Relaxed structures: Amm2 BaTiO3(100) on F-43m AlAs(100)

2 cells of BaTiO3(100) on 2 of AlAs(100), with [001] along [001]; the film is strained by +0.0% and −0.3% in the plane and +0.4% along its normal. The learned potential PET-MAD placed the film on the substrate, for up to three pairs of terminations. DFT then relaxed up to 6 Å on each side of the interface, with the rest of the substrate held and the rest of the film rigid, and the same atoms of each slab alone.

The interface (14 Al, 14 As, 10 Ba, 30 O and 10 Ti atoms), relaxed in r2SCAN+rVV10:
78
Lattice="4.0073 4.0073 0 -4.0073 4.0073 0 0 0 51.2" pbc="T T F"
As -2.002 3.728 6.796
As 2.004 4.293 6.798
Al 2.007 2.007 6.974
Al -4.006 4.005 8.268
Al 0 4.005 8.268
As 0.015 2 9.718
As -0.015 6.009 9.717
Al -2.004 2.004 11.13
Al 2.004 2.004 11.13
As -2.004 4.007 12.547
As 2.004 4.007 12.547
Al 0 0 13.964
Al 0 4.007 13.964
As 0 2.004 15.381
As 0 6.011 15.381
Al -2.004 2.004 16.797
Al 2.004 2.004 16.797
As -2.004 4.007 18.214
As 2.004 4.007 18.214
Al 0 0.004 19.636
Al 0 4.005 19.623
As 0 6.002 21.038
As 0 2.014 21.05
Al -1.996 5.997 22.472
Al 1.995 5.998 22.472
As -2.24 3.996 23.89
As 2.24 3.996 23.89
Al 0 3.957 24.643
O -0.002 4.093 26.387
O -1.99 2.056 26.611
O 1.996 2.058 26.612
Ti -2.133 4.302 26.622
Ti 2.144 4.301 26.621
O 0.001 0.135 26.699
Ba 0.013 2.237 28.528
Ba 0.015 6.159 28.514
O -1.978 4.122 28.553
O 1.956 4.122 28.555
O -0.052 0.131 30.519
O -2.02 2.097 30.544
O 1.984 2.098 30.544
Ti 2.089 4.247 30.546
O -0.054 4.145 30.555
Ti -1.924 4.247 30.55
Ba 0.034 2.188 32.525
O -2.027 4.134 32.525
O 1.98 4.134 32.525
Ba 0.034 6.196 32.525
O -0.066 0.131 34.517
O -2.023 2.088 34.518
O 1.984 2.088 34.518
O -0.066 4.138 34.517
Ti -1.909 4.252 34.517
Ti 2.099 4.252 34.517
Ba 0.034 2.188 36.511
O -2.027 4.134 36.511
O 1.98 4.134 36.511
Ba 0.034 6.196 36.511
O -0.066 0.131 38.504
O -2.023 2.088 38.504
O 1.984 2.088 38.504
O -0.066 4.138 38.504
Ti -1.909 4.252 38.503
Ti 2.099 4.252 38.503
Ba 0.031 2.184 40.472
O -2.027 4.134 40.478
O 1.98 4.134 40.478
Ba 0.031 6.192 40.472
O -0.033 0.139 42.51
O -2.014 2.121 42.511
O 1.994 2.121 42.511
O -0.033 4.146 42.51
Ti -1.949 4.214 42.522
Ti 2.058 4.214 42.522
Ba 0.03 2.182 44.373
O -2.028 4.135 44.416
O 1.98 4.135 44.416
Ba 0.03 6.19 44.373

The strained slab of Amm2 BaTiO3(100) alone (10 Ba, 30 O and 10 Ti atoms), relaxed in r2SCAN+rVV10:
50
Lattice="4.0073 4.0073 0 -4.0073 4.0073 0 0 0 32" pbc="T T F"
O 1.949 2.049 7.077
O -0.108 4.106 7.078
O 3.899 4.106 7.078
O 1.949 6.057 7.077
Ti -1.913 4.252 7.192
Ti 2.094 4.252 7.192
Ba 0.027 2.185 8.984
Ba 0.027 6.192 8.984
O -2.028 4.137 9.067
O 1.979 4.137 9.067
O -0.059 0.136 11.059
O -2.023 2.099 11.059
O 1.985 2.099 11.059
O -0.059 4.143 11.059
Ti -1.911 4.255 11.074
Ti 2.096 4.255 11.074
Ba 0.036 2.195 13.04
O -2.026 4.14 13.04
O 1.982 4.14 13.04
Ba 0.036 6.202 13.04
O -0.064 0.137 15.033
O -2.022 2.095 15.034
O 1.986 2.095 15.034
O -0.064 4.144 15.033
Ti -1.907 4.259 15.032
Ti 2.1 4.259 15.032
Ba 0.036 2.195 17.027
O -2.026 4.14 17.026
O 1.982 4.14 17.026
Ba 0.036 6.202 17.027
O -0.064 0.137 19.019
O -2.022 2.095 19.02
O 1.986 2.095 19.02
O -0.064 4.144 19.019
Ti -1.907 4.259 19.019
Ti 2.1 4.259 19.019
Ba 0.033 2.191 20.988
O -2.026 4.141 20.994
O 1.982 4.141 20.994
Ba 0.033 6.198 20.988
O -0.031 0.145 23.026
O -2.012 2.127 23.026
O 1.995 2.127 23.026
Ti -1.948 4.22 23.038
O -0.031 4.153 23.026
Ti 2.06 4.22 23.038
Ba 0.032 2.188 24.889
O -2.026 4.141 24.931
O 1.981 4.141 24.931
Ba 0.032 6.196 24.889

The interface (14 Al, 14 As, 10 Ba, 30 O and 10 Ti atoms), relaxed in r2SCAN+rVV10:
78
Lattice="4.0073 4.0073 0 -4.0073 4.0073 0 0 0 51.2" pbc="T T F"
As -2.002 3.728 6.637
As 2.004 4.293 6.639
Al 2.007 2.007 6.815
Al -4.006 4.005 8.108
Al 0 4.005 8.109
As 0.015 2 9.559
As -0.015 6.009 9.558
Al -2.004 2.004 10.971
Al 2.004 2.004 10.971
As -2.004 4.007 12.388
As 2.004 4.007 12.388
Al 0 0 13.805
Al 0 4.007 13.805
As 0 2.004 15.222
As 0 6.011 15.222
Al -2.004 2.004 16.638
Al 2.004 2.004 16.638
As -2.004 4.007 18.055
As 2.004 4.007 18.055
Al 0 0.001 19.472
Al 0 4.008 19.469
As -0.001 2.007 20.884
As -0.001 6.01 20.883
Al -2.006 2.006 22.3
Al 2.003 2.004 22.301
As -2.214 4.009 23.767
As 2.217 4.009 23.759
Al 0.004 4.001 24.595
O 0.004 3.99 26.368
Ba -1.988 1.999 26.628
Ba -1.977 6.021 26.625
O -0.028 7.958 26.804
O -0.01 1.996 28.588
O -1.998 3.979 28.611
O 1.934 3.978 28.614
Ti -3.937 4.051 28.565
O -0.011 5.919 28.596
Ti 0.053 4.034 28.708
Ba -1.971 2.015 30.627
O -0.01 3.977 30.605
Ba -1.971 6.021 30.625
O -0.025 7.969 30.677
O -0.015 1.922 32.625
O -2.065 3.971 32.624
O 1.943 3.971 32.624
Ti -3.908 4.086 32.624
Ti 0.099 4.086 32.624
O -0.015 5.929 32.625
Ba -1.965 2.022 34.618
O -0.019 3.967 34.618
Ba -1.965 6.029 34.618
O -0.019 7.975 34.618
O -0.015 1.922 36.611
O -2.065 3.971 36.611
O 1.943 3.971 36.611
Ti -3.908 4.086 36.61
Ti 0.099 4.086 36.61
O -0.015 5.929 36.611
Ba -1.965 2.022 38.605
O -0.019 3.967 38.605
Ba -1.965 6.029 38.605
O -0.019 7.975 38.605
O -0.018 1.923 40.584
O -2.061 3.967 40.584
O 1.946 3.967 40.584
Ti -3.913 4.082 40.568
Ti 0.094 4.082 40.568
O -0.018 5.93 40.584
O -0.02 3.965 42.573
O -0.02 7.972 42.573
Ba -1.971 2.014 42.654
Ba -1.971 6.021 42.654
Ti -3.914 4.081 44.454
Ti 0.094 4.081 44.454
O -0.05 1.875 44.577
O -2.108 3.933 44.575
O 1.899 3.933 44.575
O -0.05 5.883 44.577

The strained slab of Amm2 BaTiO3(100) alone (10 Ba, 30 O and 10 Ti atoms), relaxed in r2SCAN+rVV10:
50
Lattice="4.0073 4.0073 0 -4.0073 4.0073 0 0 0 32" pbc="T T F"
Ba -1.974 2.017 7.111
O -0.017 3.975 7.063
Ba -1.974 6.024 7.111
O -0.016 7.984 7.063
O -0.005 1.962 8.976
Ti -3.951 4.049 8.959
O -2.03 3.986 8.976
Ti 0.057 4.049 8.959
O 1.977 3.987 8.975
O -0.005 5.969 8.975
Ba -1.972 2.021 11.011
O -0.019 3.974 10.997
Ba -1.972 6.028 11.011
O -0.019 7.981 10.998
O -0.017 1.926 12.98
O -2.067 3.975 12.979
O 1.94 3.975 12.979
Ti -3.91 4.09 12.979
Ti 0.097 4.09 12.979
O -0.017 5.933 12.98
Ba -1.967 2.026 14.973
O -0.021 3.971 14.973
Ba -1.967 6.033 14.973
O -0.021 7.979 14.973
O -0.017 1.926 16.966
O -2.067 3.975 16.965
O 1.94 3.975 16.965
Ti -3.91 4.09 16.965
Ti 0.097 4.09 16.965
O -0.017 5.933 16.966
Ba -1.967 2.026 18.959
O -0.021 3.971 18.959
Ba -1.967 6.033 18.959
O -0.021 7.979 18.959
O -0.02 1.927 20.939
O -2.063 3.971 20.939
O 1.944 3.971 20.939
Ti -3.915 4.085 20.922
Ti 0.092 4.085 20.922
O -0.02 5.934 20.939
O -0.022 3.969 22.928
O -0.022 7.976 22.928
Ba -1.973 2.018 23.009
Ba -1.973 6.025 23.009
Ti -3.916 4.085 24.809
Ti 0.092 4.085 24.809
O -0.052 1.879 24.931
O -2.11 3.937 24.93
O 1.897 3.937 24.93
O -0.052 5.886 24.931

The interface (14 Al, 14 As, 10 Ba, 30 O and 10 Ti atoms), relaxed in r2SCAN+rVV10:
78
Lattice="4.0073 4.0073 0 -4.0073 4.0073 0 0 0 56" pbc="T T F"
As -2.001 3.984 7.433
Al -3.483 4.006 9.225
Al -0.526 4.009 9.229
As 0.004 2.005 10.541
As 0 6.012 10.544
Al 2.004 2.027 11.972
Al 2.005 5.987 11.97
As -2.004 4.007 13.382
As 2.004 4.007 13.382
Al 0 0 14.799
Al 0 4.007 14.799
As 0 2.004 16.215
As 0 6.011 16.215
Al -2.004 2.004 17.632
Al 2.004 2.004 17.632
As -2.004 4.007 19.049
As 2.004 4.007 19.049
Al 0 0 20.466
Al 0 4.007 20.466
As 0.004 2 21.891
As 0.002 6.01 21.868
Al -1.981 6.003 23.295
Al 1.988 6.004 23.291
As -1.99 3.996 24.724
As 2 4.001 24.724
Al 0.006 0.517 26.009
Al 0.006 3.428 26.033
As 0.028 1.944 27.837
O 0.01 0.389 30.728
Ba -1.956 2.471 30.709
Ba 2.06 2.47 30.707
O 0.008 4.438 30.724
Ti 0.082 0.49 32.593
O 0.017 2.406 32.618
O -2.007 4.434 32.631
O 2 4.432 32.63
Ti 0.082 4.499 32.586
O 0.019 6.415 32.64
Ba -1.949 2.463 34.641
Ba 2.058 2.464 34.642
O 0.005 0.413 34.669
O 0.005 4.414 34.671
Ti 0.121 0.526 36.626
O 0.007 2.369 36.627
O -2.043 4.419 36.626
O 1.964 4.419 36.626
Ti 0.121 4.533 36.626
O 0.007 6.377 36.627
O 0.003 0.407 38.62
Ba -1.943 2.469 38.62
Ba 2.064 2.469 38.62
O 0.003 4.415 38.62
Ti 0.121 0.526 40.612
O 0.007 2.369 40.613
O -2.043 4.419 40.613
O 1.964 4.419 40.613
Ti 0.121 4.533 40.612
O 0.007 6.377 40.613
O 0.003 0.407 42.606
Ba -1.943 2.469 42.607
Ba 2.064 2.469 42.607
O 0.003 4.415 42.606
Ti 0.116 0.522 44.57
O 0.004 2.371 44.586
O -2.04 4.414 44.586
O 1.968 4.414 44.586
Ti 0.116 4.529 44.57
O 0.004 6.378 44.586
O 0.002 0.405 46.575
O 0.001 4.412 46.575
Ba -1.949 2.462 46.656
Ba 2.058 2.462 46.656
Ti 0.115 0.521 48.456
Ti 0.115 4.528 48.456
O -0.029 2.323 48.578
O -2.086 4.38 48.577
O 1.921 4.38 48.577
O -0.029 6.33 48.578
